Relaxed structures from a DFT study of these cases:
- (cyclopentadienyl)tris(dimethylamido)hafnium adsorbed on a full inhibitor layer of (dimethylamino)trimethylsilane (bound by SiMe3(NMe2) + H* → SiC3H9* + C2H7N; 2.8 per nm²), less one molecule per cell, on amorphous SiO2 with 4.1 OH per nm²
- the reaction O-H* + HfCp(NMe2)3 → O-Hf(C5H5)(NMe2)2* + HNMe2 (HfCp(NMe2)3 = (cyclopentadienyl)tris(dimethylamido)hafnium) at a full inhibitor layer of (dimethylamino)trimethylsilane (bound by SiMe3(NMe2) + H* → SiC3H9* + C2H7N; 2.8 per nm²), less one molecule per cell, on amorphous SiO2 with 4.1 OH per nm²
- the reaction O-[C3H9Si]* + HfCp(NMe2)3 → O-Hf(C5H5)(NMe2)2* + [C3H9Si]NMe2 (HfCp(NMe2)3 = (cyclopentadienyl)tris(dimethylamido)hafnium) at a full inhibitor layer of (dimethylamino)trimethylsilane (bound by SiMe3(NMe2) + H* → SiC3H9* + C2H7N; 2.8 per nm²) on amorphous SiO2 with 4.1 OH per nm²
- the reaction O-[C3H9Si]* + HfCp(NMe2)3 → O-Hf(C5H5)(NMe2)2* + [C3H9Si]NMe2 (HfCp(NMe2)3 = (cyclopentadienyl)tris(dimethylamido)hafnium) at a full inhibitor layer of (dimethylamino)trimethylsilane (bound by SiMe3(NMe2) + H* → SiC3H9* + C2H7N; 2.8 per nm²), less one molecule per cell, on amorphous SiO2 with 4.1 OH per nm²
- the reaction O-H* + HfCp(NMe2)3 → O-Hf(C5H5)(NMe2)2* + HNMe2 (HfCp(NMe2)3 = (cyclopentadienyl)tris(dimethylamido)hafnium) at a full inhibitor layer of (dimethylamino)trimethylsilane (bound by SiMe3(NMe2) + H* → SiC3H9* + C2H7N; 2.8 per nm²) on amorphous SiO2 with 4.1 OH per nm²
- (cyclopentadienyl)tris(dimethylamido)hafnium adsorbed on a full inhibitor layer of (dimethylamino)trimethylsilane (bound by SiMe3(NMe2) + H* → SiC3H9* + C2H7N; 2.8 per nm²) on amorphous SiO2 with 4.1 OH per nm²

They can include metastable forms and reference structures, such as a clean host or a free molecule. Learned potentials proposed many of the starting structures, and made any amorphous part.

A slab (C23H67HfN3O60Si33), relaxed in r2SCAN+rVV10 with the first 34 atoms held:
187
Lattice="12.0481 0 0 -0.1842 12.0409 0 0 0 32.5" pbc="T T F"
H 6.495 8.504 6
H 1.397 2.37 6.221
H 5.891 4.253 6.189
H 11.44 11.547 6.236
O 0.269 11.591 6.618
O 0.771 2.226 6.933
O 8.161 3.645 7.092
H 10.633 4.226 7.212
Si 6.606 3.958 7.436
Si 6.571 8.685 7.449
Si 0.771 0.764 7.654
O 7.192 10.182 7.744
H 2.94 4.14 7.884
Si 9.444 3.98 8.027
O 5.941 2.668 8.148
O 7.549 7.546 8.092
O 5.076 8.57 8.086
O 2.237 0.405 8.21
O 6.488 5.182 8.481
O 9.145 0.083 8.704
O 11.695 0.874 8.784
O 9.067 5.368 8.81
O 3.884 10.753 8.875
O 9.703 2.679 8.951
Si 7.654 6.183 8.968
Si 7.948 10.878 9.001
Si 3.326 0.06 9.347
Si 10.2 1.178 9.301
Si 4.285 9.267 9.312
O 8.806 9.659 9.647
O 2.968 8.441 9.835
O 6.863 11.426 10.101
O 5.329 9.28 10.562
O 2.308 11.819 10.685
Si 3.042 4.312 9.329
O 3.058 5.906 9.469
O 4.47 1.161 9.659
Si 5.367 2.502 9.651
O 4.397 3.736 10.003
O 1.811 3.643 10.142
O 7.384 6.393 10.584
Si 2.833 7.028 10.58
O 6.609 2.586 10.695
O 10.37 1.105 10.905
Si 9.141 9.456 11.238
O 1.371 6.769 11.252
O 10.603 10.055 11.514
O 11.767 3.298 11.567
O 4.085 7.059 11.621
Si 1.333 3.361 11.662
Si 7.097 11.503 11.692
O 9.114 3.187 11.761
O 8.993 7.947 11.79
Si 7.672 2.424 11.893
Si 10.519 2.35 11.933
Si 4.955 8.415 11.921
O 8.015 0.854 12.047
Si 1.952 0.333 12.093
Si 7.658 7.046 12.071
O 8.085 10.318 12.093
O 1.986 1.963 12.181
O 0.233 11.947 12.266
O 6.378 7.964 12.505
O 1.743 4.617 12.643
O 5.764 11.441 12.599
Si 1.169 6.153 12.752
Si 11.355 10.73 12.769
O 4.006 9.317 12.869
O 2.639 11.633 13.228
O 7.106 2.869 13.323
O 0.295 9.545 13.267
O 7.845 6.093 13.373
O 10.756 1.888 13.457
H 4.612 2.461 13.504
O 11.765 6.08 13.475
O 1.915 7.302 13.646
H 9.319 4.09 13.734
Si 3.34 10.351 13.919
O 10.308 11.368 13.852
H 5.625 5.336 14.111
Si 5.882 11.433 14.237
H 3.165 3.033 14.294
Si 1.138 8.607 14.275
C 4.106 2.516 14.469
Si 10.27 0.798 14.564
H 3.945 5.414 14.608
Si 7.335 2.064 14.728
O 9.163 4.285 14.666
O 7.088 10.508 14.686
O 6.274 0.864 14.776
H 3.89 1.505 14.803
Si 8.526 5.79 14.875
O 9.749 6.88 14.911
H 6.187 7.903 14.948
O 2.305 9.541 14.874
O 4.487 10.928 14.874
O 8.771 1.327 14.963
H 1.442 3.76 15.011
C 4.961 5.254 14.975
Si 11.317 6.627 14.978
O 0.051 8.027 15.307
H 9.399 9.214 15.296
H 1.949 0.776 15.402
Si 5.078 3.549 15.671
H 5.21 6.042 15.675
O 6.706 3.077 15.814
H 2.685 6.68 15.797
O 11.132 0.786 15.918
C 6.051 8.306 15.954
H 5.019 8.657 16.038
H 0.349 2.997 16.136
C 1.292 3.546 16.071
O 11.719 5.653 16.183
Si 7.201 9.743 16.157
O 7.816 5.838 16.309
C 9.012 9.479 16.278
C 1.904 0.339 16.399
H 2.094 2.903 16.41
H 2.142 11.378 16.353
H 6.185 7.484 16.646
H 9.458 10.434 16.562
C 2.392 6.43 16.813
H 11.721 9.822 16.839
H 2.551 0.934 17.047
H 9.859 2.616 17.034
H 10.016 4.37 16.966
Si 1.047 5.148 16.963
H 9.308 8.716 16.987
Si 0.169 0.262 17.074
H 7.758 3.637 17.096
H 3.295 6.104 17.335
H 2.044 7.346 17.302
H 7.04 11.909 17.312
C 4.535 3.337 17.437
C 6.599 10.923 17.484
H 5.512 11.037 17.466
C 9.703 3.542 17.592
C 11.766 10.556 17.643
H 4.53 2.274 17.696
H 3.565 3.76 17.687
N 8.288 3.685 17.975
H 10.825 7.903 17.98
H 5.269 3.83 18.073
H 8.112 1.594 18.191
H 10.473 6.187 18.153
H 0.59 10.314 18.262
H 10.882 10.432 18.268
H 0.233 2.367 18.433
H 10.308 3.515 18.492
Hf 7.738 5.89 18.488
H 6.892 10.608 18.487
C -0.007 1.319 18.596
C 10.349 7.16 18.636
H 4.456 7.958 18.573
H 6.144 8.456 18.556
C 7.88 2.504 18.754
C 0.811 4.961 18.805
H 6.809 2.524 18.949
N 8.948 7.438 18.874
H 11.036 1.254 19.019
N 5.842 6.414 19.013
H 9.015 9.541 19.04
H 11.921 4.52 19.136
C 5.431 7.807 19.059
H 1.623 4.336 19.194
H 0.687 0.935 19.35
H 0.9 5.935 19.293
H 3.914 5.629 19.4
H 10.897 7.124 19.585
C 8.769 8.652 19.637
H 8.413 2.474 19.701
C 4.926 5.636 19.828
H 5.245 4.601 19.935
H 7.745 8.747 19.996
H 5.345 8.15 20.101
H 9.921 3.833 20.418
H 9.42 8.644 20.519
H 7.25 4.156 20.616
C 7.98 4.959 20.694
C 9.397 4.69 20.815
H 4.847 6.06 20.838
C 7.731 6.099 21.544
C 9.961 5.657 21.625
H 6.764 6.542 21.733
H 11.012 5.739 21.873
C 8.931 6.525 22.076
H 9.07 7.385 22.718

A slab (C21H60HfN2O60Si33), relaxed in r2SCAN+rVV10 with the first 34 atoms held:
177
Lattice="12.0481 0 0 -0.1842 12.0409 0 0 0 32.5" pbc="T T F"
H 6.495 8.504 6
H 1.397 2.37 6.221
H 5.891 4.253 6.189
H 11.44 11.547 6.236
O 0.269 11.591 6.618
O 0.771 2.226 6.933
O 8.161 3.645 7.092
H 10.633 4.226 7.212
Si 6.606 3.958 7.436
Si 6.571 8.685 7.449
Si 0.771 0.764 7.654
O 7.192 10.182 7.744
H 2.94 4.14 7.884
Si 9.444 3.98 8.027
O 5.941 2.668 8.148
O 7.549 7.546 8.092
O 5.076 8.57 8.086
O 2.237 0.405 8.21
O 6.488 5.182 8.481
O 9.145 0.083 8.704
O 11.695 0.874 8.784
O 9.067 5.368 8.81
O 3.884 10.753 8.875
O 9.703 2.679 8.951
Si 7.654 6.183 8.968
Si 7.948 10.878 9.001
Si 3.326 0.06 9.347
Si 10.2 1.178 9.301
Si 4.285 9.267 9.312
O 8.806 9.659 9.647
O 2.968 8.441 9.835
O 6.863 11.426 10.101
O 5.329 9.28 10.562
O 2.308 11.819 10.685
Si 3.041 4.315 9.326
O 3.063 5.908 9.468
O 4.471 1.16 9.66
Si 5.366 2.503 9.651
O 4.393 3.735 10.002
O 1.806 3.649 10.134
O 7.375 6.402 10.577
Si 2.835 7.028 10.58
O 6.605 2.593 10.696
O 10.366 1.104 10.904
O 1.369 6.769 11.247
Si 9.156 9.461 11.234
O 10.613 10.065 11.512
O 11.761 3.306 11.555
O 4.086 7.061 11.622
Si 1.328 3.366 11.653
Si 7.107 11.493 11.696
O 9.108 3.187 11.76
O 9 7.95 11.774
Si 7.664 2.427 11.899
Si 10.516 2.355 11.925
Si 4.957 8.417 11.924
O 8 0.855 12.045
Si 1.95 0.338 12.091
Si 7.662 7.057 12.054
O 8.111 10.323 12.102
O 1.981 1.968 12.17
O 0.231 11.954 12.273
O 6.381 7.963 12.513
O 1.741 4.621 12.636
O 5.808 11.366 12.64
Si 1.17 6.158 12.749
Si 11.349 10.741 12.779
O 4.003 9.315 12.872
O 2.639 11.639 13.225
O 7.098 2.871 13.328
O 7.884 6.075 13.326
O 0.282 9.552 13.277
O 10.76 1.901 13.448
H 4.565 2.332 13.525
O 11.774 6.075 13.489
O 1.909 7.318 13.633
H 9.405 4.045 13.768
H 5.602 5.092 13.834
Si 3.337 10.356 13.918
O 10.305 11.38 13.866
H 3.134 2.946 14.316
Si 1.136 8.618 14.276
Si 5.906 11.38 14.279
H 3.982 5.39 14.433
C 4.083 2.446 14.498
Si 10.267 0.822 14.564
Si 7.315 2.064 14.738
O 9.23 4.299 14.681
C 5.007 5.186 14.747
O 6.302 0.826 14.769
Si 8.564 5.79 14.809
O 8.768 1.349 14.944
H 3.882 1.456 14.898
H 1.319 3.718 14.925
O 9.761 6.906 14.911
O 2.299 9.553 14.873
O 7.035 10.412 14.852
O 4.476 10.929 14.879
Si 11.331 6.635 14.987
H 5.514 8.193 15.131
H 5.378 6.035 15.309
O 0.062 8.033 15.32
H 1.949 0.623 15.461
Si 5.072 3.553 15.62
H 2.761 6.591 15.662
O 6.679 3.072 15.817
O 11.13 0.836 15.91
C 1.201 3.512 15.991
H 0.226 3.03 16.098
O 11.724 5.673 16.21
O 7.794 5.869 16.218
C 5.644 8.38 16.199
H 1.971 2.812 16.29
H 9.034 8.557 16.312
Si 6.871 9.772 16.39
C 1.867 0.277 16.491
H 2.091 11.308 16.538
H 5.978 7.444 16.639
H 4.667 8.635 16.614
H 9.169 10.284 16.636
C 2.462 6.369 16.682
H 8.746 2.779 16.851
Si 1.093 5.124 16.895
C 8.597 9.383 16.868
H 11.478 9.874 16.871
Si 0.105 0.291 17.107
H 2.51 0.916 17.102
H 2.141 7.306 17.15
H 3.352 6.027 17.215
H 5.237 11.432 17.331
C 4.458 3.476 17.371
H 3.396 3.668 17.487
C 6.238 11.074 17.579
H 6.915 11.932 17.614
H 10.451 6.837 17.702
C 11.566 10.61 17.671
H 4.662 2.475 17.763
C 8.768 3.167 17.849
H 10.669 4.273 17.795
H 8.685 9.172 17.931
H 5.004 4.198 17.976
Hf 7.913 5.497 18.241
H 0.344 10.295 18.318
H 10.653 10.58 18.266
H 0.26 2.406 18.415
C 9.815 3.954 18.365
C 11.971 1.387 18.595
H 10.521 8.33 18.627
H 6.2 10.647 18.587
H 6.851 2.499 18.75
C 10.264 7.266 18.688
H 6.343 7.841 18.728
C 1.005 4.966 18.757
H 4.677 7.237 18.764
H 10.937 1.431 18.943
C 7.786 3.029 18.851
H 1.921 4.456 19.075
N 8.892 7.066 19.099
H 0.17 4.417 19.182
H 1.029 5.962 19.206
C 5.659 7.169 19.25
N 6.166 5.801 19.271
H 0.534 0.975 19.404
H 10.967 6.798 19.395
C 9.51 4.273 19.712
C 8.253 3.71 20.007
H 4.291 5.129 19.97
H 5.609 3.975 20.172
C 5.362 5.033 20.201
H 5.547 7.553 20.274
H 10.108 4.872 20.381
C 8.694 7.603 20.426
H 8.844 8.694 20.438
H 7.693 7.39 20.796
H 7.734 3.802 20.948
H 9.416 7.178 21.145
H 5.499 5.396 21.232

A slab (C23H67HfN3O60Si33), relaxed in r2SCAN+rVV10 with the first 34 atoms held:
187
Lattice="12.0481 0 0 -0.1842 12.0409 0 0 0 32.5" pbc="T T F"
H 6.495 8.504 6
H 1.397 2.37 6.221
H 5.891 4.253 6.189
H 11.44 11.547 6.236
O 0.269 11.591 6.618
O 0.771 2.226 6.933
O 8.161 3.645 7.092
H 10.633 4.226 7.212
Si 6.606 3.958 7.436
Si 6.571 8.685 7.449
Si 0.771 0.764 7.654
O 7.192 10.182 7.744
H 2.94 4.14 7.884
Si 9.444 3.98 8.027
O 5.941 2.668 8.148
O 7.549 7.546 8.092
O 5.076 8.57 8.086
O 2.237 0.405 8.21
O 6.488 5.182 8.481
O 9.145 0.083 8.704
O 11.695 0.874 8.784
O 9.067 5.368 8.81
O 3.884 10.753 8.875
O 9.703 2.679 8.951
Si 7.654 6.183 8.968
Si 7.948 10.878 9.001
Si 3.326 0.06 9.347
Si 10.2 1.178 9.301
Si 4.285 9.267 9.312
O 8.806 9.659 9.647
O 2.968 8.441 9.835
O 6.863 11.426 10.101
O 5.329 9.28 10.562
O 2.308 11.819 10.685
Si 3.005 4.318 9.336
O 2.987 5.91 9.5
O 4.468 1.169 9.666
Si 5.357 2.525 9.66
O 4.376 3.756 9.983
O 1.797 3.632 10.172
O 7.311 6.462 10.521
Si 2.824 7.039 10.617
O 6.546 2.656 10.766
O 10.346 1.096 10.906
Si 9.247 9.478 11.193
O 1.396 6.792 11.365
O 10.742 10.018 11.389
O 11.754 3.28 11.584
O 4.123 7.054 11.61
Si 1.321 3.354 11.697
O 9.03 7.971 11.713
Si 7.141 11.458 11.711
O 9.068 3.167 11.769
Si 10.48 2.355 11.933
Si 4.974 8.418 11.924
Si 7.614 2.462 11.966
Si 7.685 7.091 11.954
Si 2.036 0.342 12.125
O 7.885 0.874 12.066
O 8.269 10.391 12.08
O 2.022 1.972 12.219
O 0.338 11.908 12.336
O 6.419 7.981 12.525
O 1.717 4.599 12.696
Si 11.458 10.647 12.695
O 5.963 11.127 12.774
Si 1.184 6.142 12.859
O 3.984 9.281 12.868
O 7.983 5.973 13.068
O 0.377 9.434 13.154
O 2.814 11.695 13.238
O 10.76 1.819 13.422
O 7.113 2.856 13.457
O 11.791 6.076 13.618
O 10.351 11.228 13.743
O 1.955 7.269 13.763
Si 3.393 10.346 13.937
Si 1.176 8.606 14.291
Si 10.283 0.654 14.441
Si 6.003 11.243 14.414
H 4.412 3.795 14.695
Si 8.337 6.138 14.657
O 9.679 7.047 14.749
O 6.202 0.765 14.762
O 8.752 1.083 14.785
Si 7.352 1.887 14.753
H 4.269 2.044 14.861
H 6.653 7.573 14.906
O 2.281 9.621 14.866
Si 11.228 6.732 15.039
O 4.576 10.719 14.954
H 3.388 5.815 15.244
O 7.178 10.447 15.155
O 0.013 8.148 15.313
C 4.247 2.986 15.409
H 0.729 3.132 15.369
O 8.7 4.761 15.39
O 7.087 6.873 15.405
H 2.24 0.662 15.574
O 11.105 0.596 15.802
H 3.241 3.097 15.818
H 8.019 4.175 15.764
H 1.866 5.187 15.885
H 4.281 7.794 15.926
H 9.929 9.714 16.048
O 7.052 2.773 16.075
C 2.806 5.671 16.161
C 0.326 3.027 16.382
H 11.398 3.519 16.393
O 11.53 5.996 16.422
C 1.793 0.354 16.522
H 1.461 11.316 16.482
H 9.058 8.307 16.676
Si 0.189 1.244 16.821
Si 5.519 2.971 16.77
H 3.35 4.976 16.805
N 2.591 6.941 16.838
C 9.222 9.374 16.806
Si 7.666 10.35 16.759
C 3.834 7.659 16.924
H 5.906 5.399 17.047
H 0.964 3.588 17.07
H 9.15 0.382 17.226
H 2.518 0.562 17.312
H 7.428 0.7 17.415
H 6.166 8.508 17.416
H 3.7 8.642 17.357
H 5.023 0.633 17.495
H 4.569 7.116 17.532
H 11.687 9.849 17.456
C 8.021 11.996 17.554
C 5.747 4.548 17.711
Hf 0.778 6.913 17.714
C 6.322 9.535 17.745
H 5.377 10.077 17.663
H 9.664 9.539 17.789
H 2.248 9.841 17.899
C 5.126 1.607 17.976
C 0.135 9.3 18.238
H 6.642 4.43 18.325
H 4.166 1.85 18.442
H 4.915 4.77 18.38
H 9.261 6.307 18.417
H 7.505 6.44 18.369
C 1.522 9.283 18.468
C 11.642 0.939 18.56
H 8.098 11.807 18.631
H 11.072 4.766 18.71
H 11.216 11.924 18.707
H 5.863 1.527 18.777
H 10.75 1.526 18.794
N 1.07 5.232 18.834
H 6.6 9.508 18.802
C 8.387 6.655 18.974
H 8.447 7.743 19.042
C 11.577 8.43 19.183
H 0.37 1.197 19.284
H 3.098 5.49 19.263
H 10.527 8.207 19.283
C 11.928 4.61 19.375
H 0.012 3.524 19.476
C 1.786 8.422 19.558
H 2.454 3.889 19.689
C 2.223 4.966 19.654
H 7.863 3.578 19.932
C 0.556 7.904 20.008
H 2.762 8.182 19.955
H 9.551 3.779 20.383
H 11.66 5.004 20.37
C 8.53 4.05 20.657
H 2.081 5.294 20.7
H 5.782 5.774 20.72
Si 8.265 5.902 20.679
H 0.408 7.203 20.816
H 8.892 8.57 21.162
C 6.544 6.262 21.335
H 6.33 7.335 21.327
H 8.311 3.604 21.63
N 9.498 6.62 21.675
C 9.393 8.037 21.973
H 10.388 8.483 22.093
H 6.421 5.907 22.361
H 10.261 4.845 22.497
C 10.151 5.9 22.748
H 11.155 6.307 22.923
H 8.827 8.23 22.898
H 9.605 5.969 23.703

A slab (C18H52HfN2O60Si32), relaxed in r2SCAN+rVV10 with the first 34 atoms held:
165
Lattice="12.0481 0 0 -0.1842 12.0409 0 0 0 32.5" pbc="T T F"
H 6.495 8.504 6
H 1.397 2.37 6.221
H 5.891 4.253 6.189
H 11.44 11.547 6.236
O 0.269 11.591 6.618
O 0.771 2.226 6.933
O 8.161 3.645 7.092
H 10.633 4.226 7.212
Si 6.606 3.958 7.436
Si 6.571 8.685 7.449
Si 0.771 0.764 7.654
O 7.192 10.182 7.744
H 2.94 4.14 7.884
Si 9.444 3.98 8.027
O 5.941 2.668 8.148
O 7.549 7.546 8.092
O 5.076 8.57 8.086
O 2.237 0.405 8.21
O 6.488 5.182 8.481
O 9.145 0.083 8.704
O 11.695 0.874 8.784
O 9.067 5.368 8.81
O 3.884 10.753 8.875
O 9.703 2.679 8.951
Si 7.654 6.183 8.968
Si 7.948 10.878 9.001
Si 3.326 0.06 9.347
Si 10.2 1.178 9.301
Si 4.285 9.267 9.312
O 8.806 9.659 9.647
O 2.968 8.441 9.835
O 6.863 11.426 10.101
O 5.329 9.28 10.562
O 2.308 11.819 10.685
Si 3.003 4.31 9.332
O 2.984 5.903 9.494
O 4.466 1.168 9.662
Si 5.351 2.522 9.656
O 4.373 3.754 9.984
O 1.793 3.605 10.148
O 7.34 6.449 10.532
Si 2.831 7.035 10.608
O 6.537 2.64 10.764
O 10.357 1.116 10.905
Si 9.236 9.499 11.199
O 1.401 6.79 11.354
O 10.718 10.059 11.42
O 11.755 3.309 11.588
O 4.131 7.048 11.6
O 9.049 3.198 11.718
Si 1.326 3.344 11.68
O 9.055 7.987 11.709
Si 7.128 11.478 11.712
Si 10.463 2.396 11.908
Si 4.993 8.401 11.924
Si 7.615 2.467 11.955
Si 7.731 7.085 11.959
Si 2.02 0.322 12.127
O 7.912 0.882 12.067
O 8.22 10.374 12.084
O 1.993 1.951 12.21
O 0.338 11.861 12.388
O 6.434 7.934 12.527
O 1.783 4.587 12.652
Si 1.23 6.119 12.843
Si 11.399 10.652 12.762
O 5.918 11.204 12.754
O 4.021 9.262 12.891
O 8.138 5.999 13.072
O 2.808 11.675 13.225
O 0.203 9.387 13.306
O 10.679 1.879 13.409
O 7.114 2.876 13.44
O 11.862 5.988 13.633
O 1.972 7.276 13.738
O 10.277 11.288 13.757
Si 3.378 10.33 13.931
Si 1.139 8.565 14.337
Si 10.232 0.719 14.44
Si 5.939 11.317 14.395
H 4.374 3.382 14.501
Si 8.503 6.028 14.662
O 6.127 0.842 14.755
Si 7.306 1.935 14.763
H 5.133 4.957 14.773
O 2.248 9.616 14.844
O 8.706 1.122 14.858
H 6.708 7.319 14.922
O 9.847 6.889 14.964
O 4.532 10.761 14.955
Si 11.416 6.529 15.138
O 7.117 10.499 15.104
H 0.685 3.255 15.251
C 4.591 4.142 15.258
O 8.842 4.58 15.266
O 7.231 6.693 15.432
O 0.144 7.954 15.447
H 1.867 1.982 15.607
H 3.631 4.53 15.607
O 11.16 0.71 15.735
H 8.137 4.063 15.7
C 1.121 2.65 16.049
H 2.498 6.681 16.033
O 7.033 2.861 16.066
H 9.565 9.038 16.198
O 11.832 5.576 16.362
H 9.913 10.749 16.472
H 4.556 1.142 16.736
H 1.637 3.332 16.728
Si 5.551 3.41 16.673
Si 7.505 10.313 16.723
H 10.105 3.402 16.84
H 3.049 8.163 16.836
C 9.299 9.909 16.798
Si 11.84 1.666 16.902
H 4.008 6.68 16.948
C 2.98 7.07 16.929
H 6.612 8.009 17.148
H 7.928 0.698 17.322
H 5.356 9.25 17.29
C 4.589 1.999 17.41
C 6.406 9.02 17.493
H 3.56 2.323 17.571
C 10.455 2.693 17.594
H 6.51 5.519 17.55
H 9.566 7.146 17.601
H 0.993 11.809 17.615
H 6.319 0.083 17.719
C 7.194 11.873 17.691
H 9.549 9.706 17.839
H 9.619 2.049 17.88
C 6.03 4.638 17.981
H 11.563 8.91 17.964
C 0.494 0.451 18.129
N 2.261 6.671 18.123
Hf 0.37 5.951 18.268
H 4.99 1.678 18.373
C 10.235 7.186 18.447
H 10.762 3.258 18.472
H 5.155 4.969 18.544
C 11.277 8.123 18.644
H 6.542 9.04 18.579
H 11.559 11.894 18.575
H 6.722 4.173 18.688
H 2.823 4.251 18.652
H 7.513 11.693 18.723
H 1.048 0.929 18.938
H 2.241 2.704 19.289
H 4.022 6.693 19.284
C 2.993 7.077 19.309
C 2.221 3.792 19.434
N 0.858 4.304 19.416
H 3.062 8.173 19.39
C 10.249 6.284 19.535
H 9.576 5.448 19.664
C 11.914 7.815 19.869
H 2.52 6.694 20.216
H 0.115 2.552 20.339
H 0.702 8.348 20.294
H 2.71 3.991 20.401
C 11.284 6.68 20.419
C 0.121 3.643 20.476
H 11.131 3.969 20.519
H 11.552 6.194 21.344
H 0.577 3.837 21.461

A slab (C20H59HfN3O60Si32), relaxed in r2SCAN+rVV10 with the first 34 atoms held:
175
Lattice="12.0481 0 0 -0.1842 12.0409 0 0 0 32.5" pbc="T T F"
H 6.495 8.504 6
H 1.397 2.37 6.221
H 5.891 4.253 6.189
H 11.44 11.547 6.236
O 0.269 11.591 6.618
O 0.771 2.226 6.933
O 8.161 3.645 7.092
H 10.633 4.226 7.212
Si 6.606 3.958 7.436
Si 6.571 8.685 7.449
Si 0.771 0.764 7.654
O 7.192 10.182 7.744
H 2.94 4.14 7.884
Si 9.444 3.98 8.027
O 5.941 2.668 8.148
O 7.549 7.546 8.092
O 5.076 8.57 8.086
O 2.237 0.405 8.21
O 6.488 5.182 8.481
O 9.145 0.083 8.704
O 11.695 0.874 8.784
O 9.067 5.368 8.81
O 3.884 10.753 8.875
O 9.703 2.679 8.951
Si 7.654 6.183 8.968
Si 7.948 10.878 9.001
Si 3.326 0.06 9.347
Si 10.2 1.178 9.301
Si 4.285 9.267 9.312
O 8.806 9.659 9.647
O 2.968 8.441 9.835
O 6.863 11.426 10.101
O 5.329 9.28 10.562
O 2.308 11.819 10.685
Si 3.013 4.302 9.329
O 3.034 5.898 9.463
O 4.473 1.161 9.661
Si 5.359 2.515 9.66
O 4.374 3.74 9.99
O 1.794 3.616 10.151
O 7.288 6.453 10.516
Si 2.859 7.023 10.577
O 6.54 2.635 10.772
O 10.34 1.097 10.906
Si 9.218 9.472 11.205
O 1.416 6.784 11.28
O 10.707 9.999 11.461
O 11.741 3.272 11.571
O 4.139 7.043 11.589
Si 1.31 3.328 11.673
O 9.011 7.955 11.701
Si 7.122 11.469 11.72
O 9.048 3.18 11.751
Si 10.456 2.364 11.922
Si 7.67 7.079 11.943
Si 4.972 8.411 11.922
Si 7.607 2.456 11.975
Si 1.998 0.302 12.128
O 7.909 0.873 12.071
O 8.213 10.362 12.086
O 1.98 1.935 12.205
O 0.308 11.846 12.354
O 6.413 7.969 12.53
O 1.723 4.584 12.646
Si 1.193 6.129 12.755
Si 11.399 10.628 12.781
O 5.932 11.209 12.792
O 3.993 9.266 12.88
O 7.979 5.953 13.049
O 0.242 9.396 13.338
O 2.744 11.635 13.255
O 10.694 1.848 13.423
O 11.737 6.127 13.361
O 7.099 2.856 13.462
O 1.958 7.216 13.71
O 10.292 11.266 13.795
Si 3.359 10.303 13.956
Si 1.152 8.505 14.339
Si 5.944 11.312 14.438
Si 10.233 0.701 14.47
Si 8.353 6.173 14.621
O 9.706 7.066 14.7
O 6.122 0.835 14.831
O 8.701 1.113 14.847
Si 7.3 1.93 14.798
H 4.262 3.594 14.836
H 6.651 7.58 14.836
H 5.276 5.044 14.879
Si 11.237 6.592 14.863
O 2.275 9.525 14.885
H 0.706 3.273 15.023
O 4.524 10.75 14.959
H 1.81 1.89 15.123
O 7.118 10.491 15.16
O 8.75 4.814 15.39
O 7.121 6.924 15.361
O 0.112 7.837 15.381
C 4.697 4.352 15.493
C 1.211 2.592 15.711
H 8.086 4.164 15.705
O 11.121 0.713 15.794
H 3.87 4.913 15.939
O 11.418 5.415 15.954
O 7.099 2.897 16.081
H 10.625 4.868 16.059
H 1.902 3.184 16.316
H 9.918 10.052 16.352
H 9.179 8.463 16.558
Si 0.009 1.663 16.781
Si 5.731 3.577 16.832
Si 7.491 10.268 16.788
C 9.167 9.491 16.914
H 4.427 1.47 17.041
H 10.029 3.043 17.063
H 6.069 8.245 17.096
H 1.334 11.837 17.329
H 8.555 0.49 17.364
H 6.797 0.439 17.538
H 6.94 5.629 17.541
H 5.189 9.726 17.511
H 1.299 5.09 17.577
C 6.158 9.225 17.566
C 4.752 2.268 17.715
C 10.861 2.755 17.714
C 7.531 11.908 17.676
H 0.625 7.586 17.78
C 0.916 0.499 17.912
H 1.707 8.978 17.941
C 6.432 4.8 18.036
H 9.471 9.49 17.965
H 3.858 2.741 18.134
H 11.303 3.668 18.116
H -0.048 9.177 18.097
H 3.247 6.785 18.332
C 0.792 8.509 18.34
H 5.304 1.822 18.545
H 10.42 2.199 18.546
C 1.871 5.04 18.494
H 9.599 5.615 18.507
H 0.039 11.956 18.522
H 1.594 1.032 18.583
H 5.625 5.216 18.645
H 6.392 9.064 18.622
H 7.143 4.312 18.709
H 10.421 7.178 18.651
H 7.638 11.716 18.748
C 2.893 5.934 18.895
C 9.984 6.359 19.225
H 0.979 3.279 19.543
C 1.698 4.085 19.532
H 9.11 6.757 19.767
N 0.884 8.251 19.76
N 10.956 5.784 20.126
C 3.333 5.548 20.181
H 2.021 9.983 20.181
H 10.001 3.892 20.252
Hf 0.869 6.32 20.386
H 0.275 10.17 20.392
C 1.109 9.462 20.513
C 2.597 4.403 20.57
H 4.093 6.047 20.765
C 10.391 4.697 20.894
H 2.69 3.873 21.507
H 9.555 5.041 21.524
H 11.14 4.257 21.561
H 1.213 9.238 21.576
H 11.165 7.294 22.348
N 1.07 6.49 22.406
H 2.988 5.794 22.902
C -0.096 7.058 23.069
C 2.094 6.19 23.379
H 0.16 7.986 23.602
H 11.533 6.361 23.81
H 2.384 7.089 23.941
H 1.745 5.453 24.118
